Relaxed surfaces of Y6CoV5O24 (F222)

Miller indices refer to the conventional cell with roughly a = 10.0 Å, b = 10.1 Å, c = 18.9 Å. A slab's termination, or an adsorbate's site, needn't be the most stable one. Unless it was free, the lattice is the bulk crystal's, which may come from another functional.

A (110) slab with H added as an adsorbate (3 Co, 1 H, 72 O, 15 V and 18 Y atoms, net moment 13 μB), relaxed in r2SCAN with the first 72 atoms held:
109
Lattice="7.1211 0 0 0 18.8619 0 0 0 25.0461" pbc="T T F"
O 3.677 5.107 6.457
O 0.311 5.878 6.496
O 3.652 11.42 6.459
O 0.098 12.172 6.464
O 3.624 17.687 6.458
O 0.099 18.446 6.457
O 1.337 3.502 7.446
O 4.928 1.149 7.539
O 2.326 1.115 7.631
V 3.665 6.277 7.638
O 2.374 7.436 7.582
O 4.981 7.404 7.565
O 1.401 9.877 7.599
O 5.913 9.88 7.609
O 2.352 13.72 7.616
O 4.96 13.693 7.619
O 5.912 16.146 7.566
O 1.402 16.166 7.635
V 3.639 18.85 7.641
Co 0.086 4.712 7.664
V 0.099 11.02 7.657
V 3.647 12.564 7.661
V 0.088 17.299 7.651
Y 0.064 1.531 7.781
Y 3.62 3.189 7.779
O 5.909 3.554 7.799
Y 0.109 7.827 7.796
Y 3.658 9.475 7.774
Y 0.092 14.111 7.783
Y 3.666 15.759 7.795
O 3.61 5.236 9.024
O 7.097 5.839 9
O 3.619 11.499 9.028
O 0.111 12.069 9.038
O 3.668 17.805 9.027
O 0.046 18.347 9.031
O 0.081 2.032 9.971
O 3.613 2.686 9.964
O 0.085 8.335 9.968
O 3.638 8.957 9.961
O 0.082 14.613 9.968
O 3.797 15.308 10.003
O 4.905 13.028 11.131
O 1.373 16.806 11.248
O 2.312 0.505 11.275
O 4.938 0.505 11.271
V 3.625 1.585 11.273
V 0.064 3.135 11.273
O 1.375 4.226 11.261
O 5.875 4.226 11.285
Y 3.625 4.744 11.273
Y 0.064 6.252 11.273
O 2.31 6.781 11.261
O 4.94 6.781 11.285
V 3.625 7.863 11.273
V 0.064 9.437 11.273
O 1.376 10.52 11.281
O 5.874 10.52 11.265
Y 3.625 11.029 11.273
Y 0.064 12.567 11.273
Co 3.625 14.159 11.273
V 0.064 15.722 11.273
O 5.877 16.806 11.298
Y 3.625 17.323 11.273
Y 0.064 18.841 11.273
O 2.345 13.028 11.416
O 3.453 15.308 12.543
O 0.048 2.032 12.575
O 3.637 2.686 12.582
O 0.044 8.335 12.578
O 3.612 8.957 12.585
O 0.047 14.613 12.578
O 3.585 5.23 13.527
O 0.097 5.844 13.525
O 3.645 11.495 13.521
O 0.021 12.067 13.512
O 3.634 17.784 13.519
O 0.069 18.341 13.516
Y 0.048 7.841 14.741
Y 0.064 1.524 14.771
Y 3.612 3.156 14.763
Y 3.61 9.471 14.769
Y 0.047 14.111 14.763
Y 3.595 15.744 14.752
O 2.317 1.091 14.944
O 5.866 3.526 14.935
Co 0.062 4.685 14.865
V 3.607 6.269 14.908
O 4.902 7.422 14.945
O 1.357 9.882 14.924
V 0.046 11.02 14.892
V 3.614 12.555 14.891
O 2.3 13.683 14.931
O 4.909 13.71 14.935
O 5.859 16.156 14.93
V 0.048 17.293 14.896
V 3.625 18.822 14.908
O 4.925 1.102 14.972
O 1.381 3.515 14.989
O 2.289 7.394 15.015
O 5.868 9.87 14.961
O 1.346 16.14 14.964
O 3.689 5.116 16.108
O 3.611 11.408 16.09
O 0.052 12.168 16.087
O 3.606 17.657 16.092
O 0.045 18.439 16.093
O 7.062 5.998 16.231
H 6.255 5.847 16.74

A (110) slab with H added as an adsorbate (3 Co, 1 H, 72 O, 15 V and 18 Y atoms, net moment 13 μB), relaxed in r2SCAN with the first 72 atoms held:
109
Lattice="7.1211 0 0 0 18.8619 0 0 0 25.0461" pbc="T T F"
O 3.677 5.107 6.457
O 0.311 5.878 6.496
O 3.652 11.42 6.459
O 0.098 12.172 6.464
O 3.624 17.687 6.458
O 0.099 18.446 6.457
O 1.337 3.502 7.446
O 4.928 1.149 7.539
O 2.326 1.115 7.631
V 3.665 6.277 7.638
O 2.374 7.436 7.582
O 4.981 7.404 7.565
O 1.401 9.877 7.599
O 5.913 9.88 7.609
O 2.352 13.72 7.616
O 4.96 13.693 7.619
O 5.912 16.146 7.566
O 1.402 16.166 7.635
V 3.639 18.85 7.641
Co 0.086 4.712 7.664
V 0.099 11.02 7.657
V 3.647 12.564 7.661
V 0.088 17.299 7.651
Y 0.064 1.531 7.781
Y 3.62 3.189 7.779
O 5.909 3.554 7.799
Y 0.109 7.827 7.796
Y 3.658 9.475 7.774
Y 0.092 14.111 7.783
Y 3.666 15.759 7.795
O 3.61 5.236 9.024
O 7.097 5.839 9
O 3.619 11.499 9.028
O 0.111 12.069 9.038
O 3.668 17.805 9.027
O 0.046 18.347 9.031
O 0.081 2.032 9.971
O 3.613 2.686 9.964
O 0.085 8.335 9.968
O 3.638 8.957 9.961
O 0.082 14.613 9.968
O 3.797 15.308 10.003
O 4.905 13.028 11.131
O 1.373 16.806 11.248
O 2.312 0.505 11.275
O 4.938 0.505 11.271
V 3.625 1.585 11.273
V 0.064 3.135 11.273
O 1.375 4.226 11.261
O 5.875 4.226 11.285
Y 3.625 4.744 11.273
Y 0.064 6.252 11.273
O 2.31 6.781 11.261
O 4.94 6.781 11.285
V 3.625 7.863 11.273
V 0.064 9.437 11.273
O 1.376 10.52 11.281
O 5.874 10.52 11.265
Y 3.625 11.029 11.273
Y 0.064 12.567 11.273
Co 3.625 14.159 11.273
V 0.064 15.722 11.273
O 5.877 16.806 11.298
Y 3.625 17.323 11.273
Y 0.064 18.841 11.273
O 2.345 13.028 11.416
O 3.453 15.308 12.543
O 0.048 2.032 12.575
O 3.637 2.686 12.582
O 0.044 8.335 12.578
O 3.612 8.957 12.585
O 0.047 14.613 12.578
O 3.619 5.21 13.529
O 0.028 5.84 13.509
O 3.651 11.492 13.523
O 0.036 12.065 13.513
O 3.646 17.782 13.512
O 0.092 18.337 13.522
Y 3.498 3.153 14.747
Y 3.617 15.733 14.743
Y 0.079 1.489 14.784
Y 0.053 7.832 14.759
Y 3.62 9.465 14.769
Y 0.063 14.095 14.761
O 4.928 1.152 14.901
O 1.323 3.44 14.928
Co 0.169 4.803 14.932
V 3.612 6.263 14.911
O 2.323 7.415 14.927
O 1.366 9.886 14.942
V 0.052 11.014 14.894
V 3.626 12.551 14.891
O 2.315 13.685 14.933
O 4.921 13.71 14.931
O 5.883 16.146 14.915
V 0.067 17.281 14.898
V 3.659 18.824 14.891
O 2.318 1.052 14.956
O 4.92 7.39 14.999
O 5.872 9.868 14.955
O 1.373 16.146 14.983
O 5.795 3.622 15.389
O 3.566 5.094 16.103
O 3.624 11.409 16.093
O 0.052 12.168 16.086
O 3.683 17.672 16.082
O 0.033 18.434 16.095
O 0.173 6.013 16.162
H 5.575 4.005 16.251

A (110) slab (3 Co, 72 O, 15 V and 18 Y atoms, net moment 12 μB), relaxed in r2SCAN with the first 72 atoms held:
108
Lattice="7.1211 0 0 0 18.8619 0 0 0 25.0461" pbc="T T F"
O 3.677 5.107 6.457
O 0.311 5.878 6.496
O 3.652 11.42 6.459
O 0.098 12.172 6.464
O 3.624 17.687 6.458
O 0.099 18.446 6.457
O 1.337 3.502 7.446
O 4.928 1.149 7.539
O 2.326 1.115 7.631
V 3.665 6.277 7.638
O 2.374 7.436 7.582
O 4.981 7.404 7.565
O 1.401 9.877 7.599
O 5.913 9.88 7.609
O 2.352 13.72 7.616
O 4.96 13.693 7.619
O 5.912 16.146 7.566
O 1.402 16.166 7.635
V 3.639 18.85 7.641
Co 0.086 4.712 7.664
V 0.099 11.02 7.657
V 3.647 12.564 7.661
V 0.088 17.299 7.651
Y 0.064 1.531 7.781
Y 3.62 3.189 7.779
O 5.909 3.554 7.799
Y 0.109 7.827 7.796
Y 3.658 9.475 7.774
Y 0.092 14.111 7.783
Y 3.666 15.759 7.795
O 3.61 5.236 9.024
O 7.097 5.839 9
O 3.619 11.499 9.028
O 0.111 12.069 9.038
O 3.668 17.805 9.027
O 0.046 18.347 9.031
O 0.081 2.032 9.971
O 3.613 2.686 9.964
O 0.085 8.335 9.968
O 3.638 8.957 9.961
O 0.082 14.613 9.968
O 3.797 15.308 10.003
O 4.905 13.028 11.131
O 1.373 16.806 11.248
O 2.312 0.505 11.275
O 4.938 0.505 11.271
V 3.625 1.585 11.273
V 0.064 3.135 11.273
O 1.375 4.226 11.261
O 5.875 4.226 11.285
Y 3.625 4.744 11.273
Y 0.064 6.252 11.273
O 2.31 6.781 11.261
O 4.94 6.781 11.285
V 3.625 7.863 11.273
V 0.064 9.437 11.273
O 1.376 10.52 11.281
O 5.874 10.52 11.265
Y 3.625 11.029 11.273
Y 0.064 12.567 11.273
Co 3.625 14.159 11.273
V 0.064 15.722 11.273
O 5.877 16.806 11.298
Y 3.625 17.323 11.273
Y 0.064 18.841 11.273
O 2.345 13.028 11.416
O 3.453 15.308 12.543
O 0.048 2.032 12.575
O 3.637 2.686 12.582
O 0.044 8.335 12.578
O 3.612 8.957 12.585
O 0.047 14.613 12.578
O 3.642 5.235 13.521
O 0.158 5.84 13.545
O 3.634 11.499 13.519
O 0.018 12.069 13.509
O 3.587 17.807 13.52
O 0.084 18.347 13.515
O 1.343 3.553 14.747
Y 0.023 7.827 14.749
Y 0.067 1.53 14.764
Y 3.634 3.19 14.766
Y 3.595 9.477 14.773
Y 0.038 14.111 14.764
Y 3.585 15.759 14.75
O 4.928 1.119 14.916
Co 0.047 4.714 14.883
V 3.586 6.278 14.907
O 1.341 9.883 14.937
O 5.852 9.876 14.949
V 0.033 11.02 14.891
V 3.604 12.564 14.886
O 2.291 13.693 14.927
O 4.898 13.722 14.931
O 5.85 16.167 14.914
V 0.043 17.299 14.895
V 3.616 18.852 14.905
O 2.326 1.149 15.005
O 2.27 7.405 14.98
O 4.877 7.435 14.962
O 1.34 16.147 14.98
O 5.917 3.506 15.101
O 3.573 5.107 16.087
O 6.94 5.882 16.051
O 3.6 11.421 16.088
O 0.032 12.173 16.083
O 3.628 17.688 16.088
O 0.033 18.447 16.089

A (110) slab (3 Co, 72 O, 15 V and 18 Y atoms, net moment 12 μB), relaxed in HSE06+D4 with the first 72 atoms held:
108
Lattice="7.1211 0 0 0 18.8619 0 0 0 25.0461" pbc="T T F"
O 3.677 5.107 6.457
O 0.311 5.878 6.496
O 3.652 11.42 6.459
O 0.098 12.172 6.464
O 3.624 17.687 6.458
O 0.099 18.446 6.457
O 1.337 3.502 7.446
O 4.928 1.149 7.539
O 2.326 1.115 7.631
V 3.665 6.277 7.638
O 2.374 7.436 7.582
O 4.981 7.404 7.565
O 1.401 9.877 7.599
O 5.913 9.88 7.609
O 2.352 13.72 7.616
O 4.96 13.693 7.619
O 5.912 16.146 7.566
O 1.402 16.166 7.635
V 3.639 18.85 7.641
Co 0.086 4.712 7.664
V 0.099 11.02 7.657
V 3.647 12.564 7.661
V 0.088 17.299 7.651
Y 0.064 1.531 7.781
Y 3.62 3.189 7.779
O 5.909 3.554 7.799
Y 0.109 7.827 7.796
Y 3.658 9.475 7.774
Y 0.092 14.111 7.783
Y 3.666 15.759 7.795
O 3.61 5.236 9.024
O 7.097 5.839 9
O 3.619 11.499 9.028
O 0.111 12.069 9.038
O 3.668 17.805 9.027
O 0.046 18.347 9.031
O 0.081 2.032 9.971
O 3.613 2.686 9.964
O 0.085 8.335 9.968
O 3.638 8.957 9.961
O 0.082 14.613 9.968
O 3.797 15.308 10.003
O 4.905 13.028 11.131
O 1.373 16.806 11.248
O 2.312 0.505 11.275
O 4.938 0.505 11.271
V 3.625 1.585 11.273
V 0.064 3.135 11.273
O 1.375 4.226 11.261
O 5.875 4.226 11.285
Y 3.625 4.744 11.273
Y 0.064 6.252 11.273
O 2.31 6.781 11.261
O 4.94 6.781 11.285
V 3.625 7.863 11.273
V 0.064 9.437 11.273
O 1.376 10.52 11.281
O 5.874 10.52 11.265
Y 3.625 11.029 11.273
Y 0.064 12.567 11.273
Co 3.625 14.159 11.273
V 0.064 15.722 11.273
O 5.877 16.806 11.298
Y 3.625 17.323 11.273
Y 0.064 18.841 11.273
O 2.345 13.028 11.416
O 3.453 15.308 12.543
O 0.048 2.032 12.575
O 3.637 2.686 12.582
O 0.044 8.335 12.578
O 3.612 8.957 12.585
O 0.047 14.613 12.578
O 3.637 5.245 13.504
O 0.147 5.834 13.532
O 3.632 11.506 13.501
O 0.022 12.062 13.49
O 3.589 17.811 13.502
O 0.079 18.338 13.497
Y 0.064 1.519 14.741
Y 3.628 3.199 14.741
O 1.338 3.549 14.735
Y 0.019 7.819 14.721
Y 3.597 9.491 14.746
Y 0.039 14.1 14.738
Y 3.585 15.774 14.726
Co 0.044 4.699 14.849
O 4.918 1.113 14.888
V 3.583 6.29 14.875
O 2.272 7.402 14.949
O 4.868 7.438 14.932
O 1.337 9.883 14.903
O 5.86 9.877 14.913
V 0.035 11.01 14.857
V 3.604 12.576 14.853
O 2.296 13.69 14.898
O 4.893 13.719 14.893
O 1.332 16.145 14.943
O 5.855 16.166 14.883
V 0.041 17.287 14.862
V 3.613 18.86 14.871
O 2.327 1.143 14.963
O 5.916 3.5 15.055
O 3.573 5.133 16.046
O 6.937 5.846 16.008
O 3.602 11.444 16.045
O 0.035 12.148 16.04
O 3.622 17.709 16.045
O 0.033 18.421 16.048

A (110) slab with H added as an adsorbate (3 Co, 1 H, 72 O, 15 V and 18 Y atoms, net moment 13 μB), relaxed in HSE06+D4 with the first 72 atoms held:
109
Lattice="7.1211 0 0 0 18.8619 0 0 0 25.0461" pbc="T T F"
O 3.677 5.107 6.457
O 0.311 5.878 6.496
O 3.652 11.42 6.459
O 0.098 12.172 6.464
O 3.624 17.687 6.458
O 0.099 18.446 6.457
O 1.337 3.502 7.446
O 4.928 1.149 7.539
O 2.326 1.115 7.631
V 3.665 6.277 7.638
O 2.374 7.436 7.582
O 4.981 7.404 7.565
O 1.401 9.877 7.599
O 5.913 9.88 7.609
O 2.352 13.72 7.616
O 4.96 13.693 7.619
O 5.912 16.146 7.566
O 1.402 16.166 7.635
V 3.639 18.85 7.641
Co 0.086 4.712 7.664
V 0.099 11.02 7.657
V 3.647 12.564 7.661
V 0.088 17.299 7.651
Y 0.064 1.531 7.781
Y 3.62 3.189 7.779
O 5.909 3.554 7.799
Y 0.109 7.827 7.796
Y 3.658 9.475 7.774
Y 0.092 14.111 7.783
Y 3.666 15.759 7.795
O 3.61 5.236 9.024
O 7.097 5.839 9
O 3.619 11.499 9.028
O 0.111 12.069 9.038
O 3.668 17.805 9.027
O 0.046 18.347 9.031
O 0.081 2.032 9.971
O 3.613 2.686 9.964
O 0.085 8.335 9.968
O 3.638 8.957 9.961
O 0.082 14.613 9.968
O 3.797 15.308 10.003
O 4.905 13.028 11.131
O 1.373 16.806 11.248
O 2.312 0.505 11.275
O 4.938 0.505 11.271
V 3.625 1.585 11.273
V 0.064 3.135 11.273
O 1.375 4.226 11.261
O 5.875 4.226 11.285
Y 3.625 4.744 11.273
Y 0.064 6.252 11.273
O 2.31 6.781 11.261
O 4.94 6.781 11.285
V 3.625 7.863 11.273
V 0.064 9.437 11.273
O 1.376 10.52 11.281
O 5.874 10.52 11.265
Y 3.625 11.029 11.273
Y 0.064 12.567 11.273
Co 3.625 14.159 11.273
V 0.064 15.722 11.273
O 5.877 16.806 11.298
Y 3.625 17.323 11.273
Y 0.064 18.841 11.273
O 2.345 13.028 11.416
O 3.453 15.308 12.543
O 0.048 2.032 12.575
O 3.637 2.686 12.582
O 0.044 8.335 12.578
O 3.612 8.957 12.585
O 0.047 14.613 12.578
O 3.591 5.239 13.508
O 0.091 5.838 13.51
O 3.647 11.503 13.504
O 0.027 12.062 13.494
O 3.634 17.791 13.503
O 0.07 18.333 13.5
Y 0.064 1.507 14.745
Y 3.608 3.172 14.736
Y 0.05 7.831 14.718
Y 3.615 9.487 14.742
Y 0.051 14.099 14.737
Y 3.597 15.759 14.727
Co 0.061 4.67 14.829
O 2.322 1.09 14.912
O 4.919 1.101 14.938
O 5.87 3.526 14.911
V 3.609 6.284 14.873
O 4.897 7.425 14.916
O 1.355 9.888 14.896
O 5.878 9.874 14.927
V 0.05 11.011 14.86
V 3.617 12.568 14.858
O 2.309 13.683 14.903
O 4.905 13.712 14.898
O 1.342 16.14 14.931
O 5.867 16.157 14.899
V 0.05 17.281 14.864
V 3.624 18.834 14.875
O 1.372 3.512 14.951
O 2.3 7.399 14.971
O 3.618 11.435 16.049
O 0.053 12.148 16.045
O 3.678 5.143 16.064
O 3.607 17.681 16.05
O 0.047 18.414 16.052
O 7.075 5.988 16.187
H 6.29 5.845 16.724
